Relaxed structures from a DFT study of Be on Ga's site at the perfect screw dislocation in GaP (F-43m)

They can include metastable forms and reference structures, such as a clean host or a free molecule. Learned potentials proposed many of the starting structures, and made any amorphous part.

The defect in the dipole's cell (BeGa287P288, charge +1), relaxed in r2SCAN:
576
Lattice="20.4179 -18.8984 1.9269 19.8643 18.8984 -1.9277 0 0 15.4207" pbc="T T T"
Ga 28.946 9.834 -0.943
P 13.307 8.987 -0.709
P 26.708 9.088 -0.727
Ga 13.303 6.626 -0.64
Ga 15.532 9.789 -0.569
Ga 24.451 13.032 -0.576
P 17.794 5.89 -0.477
P 24.478 5.952 -0.54
Ga 20.013 6.7 -0.464
P 20.006 9.06 -0.507
Ga 22.23 9.867 -0.546
P 15.53 12.151 -0.537
P 22.223 12.228 -0.489
Ga 17.751 12.958 -0.454
Ga 17.821 3.533 -0.334
P 17.729 15.318 -0.312
Ga 19.943 16.137 -0.286
Ga 15.791 0.367 -0.032
Ga 22.354 0.426 -0.025
Ga 39.151 0.387 0.025
P 19.87 18.492 -0.03
P 13.642 -0.486 0.052
Ga 5.566 0.457 0.099
P 24.717 -3.505 0.399
Ga 13.577 -2.843 0.373
P 5.476 2.805 0.373
Ga 34.592 3.474 0.396
Ga 26.956 -2.732 0.504
P 32.353 2.642 0.539
Ga 7.7 3.554 0.613
Ga 11.35 -6.054 0.742
P 11.395 -3.736 0.664
P 7.7 5.925 0.718
P 29.216 -6.671 0.829
Ga 30.082 6.669 0.857
P 30.081 9.033 0.934
Ga 9.932 6.67 1.035
P 9.937 9.039 0.958
P 9.09 -6.705 1.07
Ga 31.429 -5.886 1.16
P 27.84 5.942 1.159
Ga 12.174 9.789 1.168
Ga 25.589 9.881 1.236
P 31.391 -3.473 1.257
P 12.237 2.678 1.3
Ga 27.8 3.596 1.271
P 14.437 5.858 1.33
P 25.591 12.246 1.306
Ga 16.661 6.659 1.427
Ga 23.356 6.732 1.398
P 16.655 9.02 1.375
P 23.357 9.091 1.366
Ga 18.878 9.826 1.422
Ga 14.401 12.938 1.374
P 4.556 -3.502 1.518
Ga 33.65 -2.799 1.524
Ga 6.769 -2.665 1.451
P 10.304 -0.554 1.507
P 25.596 2.812 1.529
Ga 14.451 3.495 1.476
P 21.137 5.922 1.472
P 18.869 12.186 1.468
Ga 21.09 12.995 1.462
P 18.946 2.742 1.629
Ga 21.156 3.563 1.613
P 21.059 15.353 1.614
P 33.486 -0.449 1.842
P 23.474 -0.371 1.942
Ga 2.199 0.42 1.925
Ga 12.442 0.353 1.852
Ga 19.029 0.389 1.911
Ga 35.752 0.362 1.933
Ga 25.66 0.482 1.935
P 16.825 -0.434 1.958
P 6.688 -0.326 2.006
P 19.224 -16.155 2.199
Ga 21.441 -15.337 2.217
P 21.347 -3.541 2.216
Ga 16.886 -2.791 2.197
P 14.674 -3.607 2.319
Ga 23.562 -2.724 2.268
P 35.722 2.709 2.283
Ga 4.362 3.585 2.312
P 21.416 -12.977 2.352
Ga 16.939 -12.248 2.391
Ga 23.639 -12.173 2.428
P 16.931 -9.885 2.444
Ga 19.158 -9.076 2.401
P 19.15 -6.713 2.356
Ga 14.682 -5.966 2.446
Ga 21.372 -5.903 2.365
P 14.707 -13.058 2.479
P 23.636 -9.809 2.459
P 25.863 -6.638 2.525
Ga 10.198 -2.803 2.501
Ga 12.457 -9.115 2.648
Ga 25.861 -9.004 2.592
P 28.114 -3.477 2.569
P 8.825 2.884 2.627
Ga 31.186 3.45 2.626
P 12.46 -6.759 2.666
Ga 28.101 -5.864 2.706
P 31.209 5.827 2.711
Ga 8.745 0.563 2.9
Ga 28.95 9.846 2.911
P 11.078 5.871 3.028
P 32.594 -6.746 3.076
Ga 7.964 -5.865 3.057
P 28.969 2.668 3.069
Ga 11.077 3.497 3.126
Ga 26.713 6.719 3.127
P 13.296 9.02 3.144
P 26.715 9.082 3.129
P 7.988 -3.489 3.22
Ga 13.305 6.651 3.216
Ga 30.307 -2.751 3.275
P 24.481 5.953 3.318
P 20.003 9.052 3.347
Ga 15.527 9.8 3.284
Ga 22.226 9.861 3.308
P 15.52 12.164 3.314
Ga 24.448 13.024 3.273
P 34.805 -3.599 3.426
P 17.786 5.879 3.377
Ga 20.007 6.692 3.391
P 22.222 12.221 3.364
Ga 17.744 12.966 3.401
Ga 3.409 -2.726 3.503
P 15.588 2.702 3.462
Ga 17.808 3.518 3.522
Ga 24.481 3.6 3.462
P 17.716 15.327 3.542
Ga 37.023 -2.79 3.552
P 22.277 2.776 3.559
Ga 19.932 16.144 3.572
Be 28.711 0.681 3.748
P 3.267 -0.38 3.833
P 36.957 -0.432 3.792
Ga 15.631 0.356 3.826
Ga 22.345 0.422 3.83
Ga 39.167 0.389 3.843
P 19.848 18.499 3.833
P 13.385 -0.46 3.925
P 20.155 -0.407 3.855
P 26.854 -0.3 3.872
Ga 5.449 0.425 3.919
Ga 32.53 0.371 3.927
P 22.565 -16.124 4.121
P 18.009 -3.583 4.137
Ga 20.22 -2.762 4.114
Ga 18.087 -15.379 4.153
Ga 13.525 -2.811 4.226
P 5.487 2.796 4.229
P 18.064 -13.018 4.298
Ga 20.29 -12.207 4.287
P 20.282 -9.844 4.33
P 22.5 -6.672 4.317
Ga 18.028 -5.943 4.277
P 24.699 -3.497 4.256
Ga 34.599 3.503 4.274
P 24.759 -12.955 4.361
Ga 15.809 -9.115 4.388
Ga 22.508 -9.037 4.371
P 15.808 -6.754 4.358
Ga 24.725 -5.865 4.411
Ga 26.908 -2.658 4.356
P 30.369 -0.49 4.363
P 32.382 2.693 4.45
Ga 13.581 -12.286 4.454
Ga 26.984 -12.169 4.534
P 13.584 -9.926 4.526
P 26.984 -9.81 4.541
P 11.279 -3.513 4.499
Ga 7.69 3.67 4.509
Ga 11.3 -5.908 4.589
P 7.684 6.001 4.586
P 29.227 -6.7 4.685
Ga 30.075 6.657 4.699
Ga 29.219 -9.064 4.762
P 9.94 9.047 4.816
P 30.078 9.024 4.781
P 9.081 -6.684 4.929
Ga 9.936 6.682 4.89
Ga 31.485 -6.042 4.998
P 27.848 5.889 5.006
P 31.529 -3.715 5.08
Ga 27.841 3.515 5.083
Ga 12.176 9.79 5.054
Ga 25.58 9.88 5.082
P 12.225 2.63 5.185
P 14.43 5.841 5.182
P 16.652 9.017 5.224
P 23.352 9.087 5.22
P 25.576 12.239 5.161
Ga 14.405 12.928 5.244
Ga 6.787 -2.701 5.279
Ga 14.444 3.471 5.338
P 21.134 5.92 5.326
Ga 16.655 6.652 5.281
Ga 23.353 6.729 5.252
Ga 18.877 9.826 5.274
P 18.871 12.188 5.318
Ga 21.095 13 5.314
P 4.562 -3.516 5.366
Ga 33.717 -2.836 5.377
P 25.606 2.799 5.386
Ga 8.717 0.52 5.517
P 18.943 2.742 5.481
Ga 21.153 3.562 5.466
P 21.068 15.361 5.461
P 33.772 -0.481 5.692
Ga 19.018 0.387 5.733
Ga 25.637 0.453 5.716
P 6.579 -0.375 5.794
P 16.823 -0.441 5.753
P 23.448 -0.376 5.795
Ga 2.194 0.421 5.809
Ga 35.928 0.368 5.78
Ga 12.354 0.317 5.92
P 19.223 -16.157 6.046
Ga 16.877 -2.796 6.037
Ga 21.44 -15.343 6.065
P 14.667 -3.615 6.142
P 21.338 -3.544 6.079
Ga 23.549 -2.725 6.126
P 35.758 2.708 6.132
P 21.416 -12.983 6.204
Ga 16.943 -12.238 6.249
P 19.148 -6.712 6.215
Ga 21.369 -5.904 6.223
Ga 4.359 3.584 6.151
P 14.716 -13.039 6.35
Ga 23.639 -12.178 6.282
P 16.933 -9.878 6.305
P 23.63 -9.817 6.313
Ga 19.158 -9.073 6.258
Ga 14.679 -5.974 6.285
Ga 25.859 -9.029 6.441
P 25.851 -6.666 6.373
P 28.09 -3.525 6.382
P 8.821 2.759 6.417
Ga 12.451 -9.121 6.468
P 12.451 -6.76 6.46
Ga 28.082 -5.891 6.546
Ga 31.18 3.504 6.495
Ga 10.197 -2.897 6.568
P 30.451 -0.605 6.624
P 31.206 5.87 6.575
Ga 28.944 9.832 6.761
Ga 7.944 -5.878 6.923
Ga 30.343 -2.929 6.913
P 10.292 -0.572 6.912
P 11.064 5.864 6.879
Ga 26.703 6.727 6.949
P 32.594 -6.747 6.986
P 28.959 2.747 7.013
Ga 11.039 3.497 6.955
P 13.307 8.986 6.998
P 26.707 9.083 6.967
P 7.948 -3.516 7.105
Ga 13.303 6.625 7.069
Ga 15.532 9.787 7.141
Ga 24.45 13.034 7.13
P 17.792 5.89 7.232
P 24.479 5.946 7.168
Ga 20.012 6.7 7.246
P 20.004 9.06 7.203
Ga 22.228 9.869 7.162
P 15.531 12.148 7.172
P 22.222 12.23 7.221
P 34.813 -3.611 7.312
P 15.612 2.709 7.323
Ga 24.488 3.59 7.313
Ga 17.751 12.958 7.257
Ga 37.025 -2.793 7.422
Ga 3.421 -2.716 7.351
P 22.275 2.778 7.412
Ga 17.82 3.532 7.376
P 17.731 15.318 7.397
Ga 19.944 16.138 7.425
Ga 32.515 0.32 7.551
P 3.347 -0.367 7.693
P 20.114 -0.403 7.71
P 26.709 -0.378 7.7
P 36.969 -0.439 7.698
Ga 15.792 0.367 7.677
Ga 22.314 0.424 7.677
Ga 39.165 0.389 7.726
P 19.871 18.493 7.679
P 13.643 -0.487 7.761
Ga 5.565 0.458 7.809
Ga 28.849 0.517 7.945
P 22.559 -16.121 7.978
Ga 18.106 -15.368 8.01
P 17.99 -3.575 7.991
Ga 20.202 -2.758 7.967
Ga 20.296 -12.205 8.14
Ga 18.019 -5.936 8.132
P 24.698 -3.52 8.105
Ga 13.577 -2.843 8.082
P 5.475 2.804 8.083
Ga 34.594 3.476 8.109
P 18.074 -13.012 8.151
P 24.761 -12.953 8.219
P 20.284 -9.845 8.184
Ga 15.804 -9.102 8.245
Ga 22.508 -9.042 8.226
P 15.796 -6.741 8.214
P 22.498 -6.681 8.172
Ga 26.918 -2.706 8.199
Ga 13.578 -12.251 8.313
Ga 24.722 -5.88 8.262
P 32.37 2.634 8.263
Ga 7.7 3.552 8.324
Ga 26.981 -12.152 8.418
P 13.571 -9.885 8.382
P 26.984 -9.795 8.41
Ga 11.35 -6.055 8.45
P 11.395 -3.737 8.373
P 7.7 5.924 8.428
P 29.223 -6.683 8.537
Ga 29.225 -9.055 8.622
Ga 30.079 6.692 8.561
P 30.083 9.052 8.644
Ga 9.931 6.666 8.746
P 9.938 9.033 8.67
P 9.089 -6.706 8.776
Ga 31.448 -5.93 8.87
Ga 27.827 3.672 8.918
P 27.827 6.001 8.859
Ga 12.178 9.774 8.884
Ga 25.587 9.886 8.932
P 31.441 -3.54 8.958
P 12.237 2.679 9.011
P 14.436 5.859 9.042
P 25.591 12.25 9.009
Ga 16.661 6.659 9.138
Ga 23.357 6.735 9.1
P 16.654 9.021 9.087
P 23.357 9.094 9.072
Ga 18.878 9.827 9.132
Ga 14.406 12.927 9.088
P 4.554 -3.5 9.227
Ga 33.681 -2.817 9.231
Ga 6.768 -2.664 9.161
P 10.305 -0.554 9.216
P 25.627 2.802 9.233
Ga 14.451 3.496 9.187
P 21.137 5.923 9.181
P 18.868 12.187 9.18
Ga 21.09 12.996 9.173
P 18.945 2.744 9.34
Ga 21.154 3.564 9.32
P 21.057 15.354 9.326
P 33.566 -0.463 9.52
P 23.414 -0.378 9.646
Ga 2.2 0.42 9.636
Ga 12.443 0.353 9.562
Ga 19.023 0.392 9.626
Ga 25.591 0.436 9.571
Ga 35.803 0.362 9.627
P 16.822 -0.433 9.672
P 6.686 -0.326 9.716
P 19.23 -16.155 9.905
Ga 21.445 -15.336 9.926
P 21.334 -3.547 9.925
Ga 16.886 -2.79 9.91
P 14.674 -3.604 10.031
Ga 23.545 -2.728 9.967
P 35.742 2.709 9.986
Ga 4.363 3.584 10.023
P 21.417 -12.977 10.061
Ga 16.941 -12.247 10.1
Ga 23.64 -12.174 10.138
Ga 19.157 -9.077 10.11
P 19.146 -6.715 10.066
Ga 21.367 -5.907 10.074
P 14.712 -13.055 10.191
P 16.932 -9.884 10.154
P 23.635 -9.81 10.169
P 25.863 -6.644 10.232
Ga 14.684 -5.962 10.156
Ga 10.198 -2.802 10.21
Ga 25.86 -9.008 10.301
P 28.126 -3.489 10.251
P 8.825 2.884 10.338
Ga 31.226 3.512 10.306
Ga 12.459 -9.105 10.358
P 12.461 -6.751 10.376
Ga 28.101 -5.87 10.407
P 31.226 5.876 10.417
Ga 28.89 0.574 10.53
Ga 8.745 0.562 10.609
Ga 28.951 9.861 10.619
P 11.077 5.87 10.74
P 32.602 -6.766 10.796
Ga 7.965 -5.863 10.764
P 28.97 2.896 10.802
Ga 11.077 3.497 10.837
Ga 26.696 6.766 10.82
P 26.709 9.116 10.835
P 7.988 -3.487 10.928
Ga 30.348 -2.837 10.93
Ga 13.305 6.649 10.93
P 13.296 9.018 10.863
P 24.48 5.959 11.022
Ga 15.527 9.798 10.998
Ga 22.229 9.861 11.017
P 15.519 12.162 11.032
Ga 24.451 13.021 10.983
P 34.816 -3.609 11.143
Ga 24.488 3.603 11.137
P 17.787 5.88 11.088
Ga 20.008 6.693 11.101
P 20.004 9.053 11.058
P 22.223 12.221 11.074
Ga 17.743 12.965 11.115
Ga 3.408 -2.726 11.214
P 15.588 2.704 11.173
Ga 17.808 3.519 11.233
Ga 37.03 -2.793 11.266
P 22.283 2.783 11.267
P 17.714 15.327 11.26
Ga 19.93 16.143 11.287
P 3.265 -0.38 11.546
P 36.968 -0.435 11.506
P 26.851 -0.316 11.496
Ga 15.632 0.358 11.541
Ga 22.339 0.43 11.544
P 13.386 -0.458 11.637
P 20.153 -0.404 11.575
Ga 5.447 0.425 11.631
Ga 32.638 0.363 11.57
Ga 39.175 0.389 11.558
P 19.844 18.498 11.552
P 22.566 -16.124 11.832
P 18.012 -3.578 11.85
Ga 20.223 -2.759 11.826
P 30.505 -0.568 11.838
Ga 18.1 -15.375 11.862
Ga 13.527 -2.807 11.938
P 5.487 2.796 11.941
P 18.07 -13.015 12.007
Ga 20.294 -12.205 11.997
P 20.283 -9.842 12.04
P 22.5 -6.672 12.025
Ga 18.033 -5.938 11.988
P 24.698 -3.5 11.952
Ga 26.907 -2.666 12.02
Ga 34.622 3.506 11.972
P 24.759 -12.955 12.072
Ga 15.818 -9.104 12.098
Ga 22.509 -9.037 12.08
P 15.813 -6.746 12.068
Ga 24.726 -5.868 12.115
P 32.404 2.684 12.117
Ga 13.598 -12.26 12.16
Ga 26.983 -12.171 12.245
P 13.594 -9.906 12.236
P 11.28 -3.507 12.21
Ga 7.69 3.67 12.22
P 26.983 -9.811 12.252
Ga 11.302 -5.901 12.3
P 7.684 6.002 12.297
P 29.227 -6.704 12.392
Ga 30.084 6.69 12.403
Ga 29.219 -9.068 12.472
P 9.938 9.049 12.528
P 30.084 9.049 12.492
P 9.082 -6.672 12.639
Ga 9.936 6.683 12.601
Ga 31.487 -6.064 12.717
Ga 27.803 3.652 12.744
P 27.834 5.989 12.712
P 31.532 -3.74 12.789
Ga 12.174 9.793 12.773
Ga 25.58 9.883 12.802
P 12.225 2.631 12.896
P 14.431 5.841 12.895
P 16.654 9.017 12.937
P 23.353 9.088 12.931
P 25.577 12.241 12.876
Ga 6.788 -2.702 12.989
P 21.136 5.922 13.037
Ga 16.656 6.652 12.992
Ga 23.354 6.731 12.959
Ga 18.879 9.825 12.985
P 18.873 12.188 13.03
Ga 14.4 12.931 12.959
Ga 21.097 12.999 13.025
P 4.563 -3.518 13.076
Ga 33.717 -2.851 13.087
P 25.613 2.83 13.082
Ga 14.444 3.471 13.051
Ga 8.717 0.52 13.227
P 18.946 2.743 13.191
Ga 21.155 3.565 13.172
P 21.069 15.359 13.173
P 33.781 -0.487 13.401
Ga 25.671 0.484 13.364
P 6.579 -0.376 13.505
P 16.828 -0.438 13.468
P 23.487 -0.367 13.498
Ga 2.191 0.42 13.524
Ga 19.024 0.389 13.453
Ga 35.94 0.366 13.498
Ga 12.353 0.318 13.631
Ga 16.881 -2.792 13.75
P 19.228 -16.157 13.757
Ga 21.444 -15.342 13.777
P 21.354 -3.535 13.789
Ga 23.571 -2.722 13.832
P 35.761 2.707 13.841
P 21.418 -12.982 13.915
P 19.155 -6.706 13.926
Ga 21.377 -5.898 13.933
P 14.67 -3.61 13.854
Ga 4.359 3.584 13.863
Ga 16.95 -12.234 13.958
Ga 23.641 -12.176 13.993
P 16.939 -9.873 14.015
P 23.631 -9.815 14.023
Ga 19.164 -9.068 13.969
Ga 14.684 -5.968 13.996
P 14.724 -13.034 14.055
P 25.85 -6.664 14.081
P 28.077 -3.525 14.072
P 30.474 -0.594 14.097
P 8.82 2.76 14.127
Ga 31.247 3.521 14.142
Ga 12.459 -9.106 14.178
Ga 25.859 -9.029 14.151
P 12.455 -6.749 14.171
Ga 28.081 -5.895 14.252
Ga 10.197 -2.895 14.28
P 31.213 5.88 14.271
Ga 7.945 -5.876 14.636
Ga 30.314 -2.919 14.585
P 10.291 -0.571 14.624
P 28.96 2.902 14.648
P 11.064 5.865 14.59
P 32.588 -6.742 14.712
Ga 11.038 3.498 14.666
Ga 26.702 6.734 14.689
P 7.949 -3.515 14.817
Ga 28.656 0.646 14.76
P 34.798 -3.606 15.034
P 15.613 2.709 15.034
Ga 24.479 3.599 15.012
Ga 37.014 -2.792 15.139
Ga 3.423 -2.718 15.062
P 22.276 2.778 15.121
Ga 32.52 0.351 15.241
P 3.348 -0.368 15.405
P 20.143 -0.398 15.422
P 26.743 -0.372 15.444
P 36.949 -0.439 15.429
P 22.559 -16.121 15.691
Ga 18.11 -15.367 15.72
P 18 -3.571 15.702
Ga 20.214 -2.754 15.679
Ga 18.025 -5.932 15.843
P 18.076 -13.011 15.862
P 24.761 -12.952 15.93
Ga 20.299 -12.203 15.851
P 20.288 -9.842 15.895
Ga 22.512 -9.036 15.937
P 15.801 -6.737 15.925
P 22.505 -6.673 15.883
Ga 13.588 -12.244 16.017
Ga 15.809 -9.099 15.955
Ga 24.731 -5.873 15.974
Ga 26.981 -12.149 16.129
P 13.575 -9.88 16.09
P 26.984 -9.791 16.12
Ga 29.225 -9.047 16.332
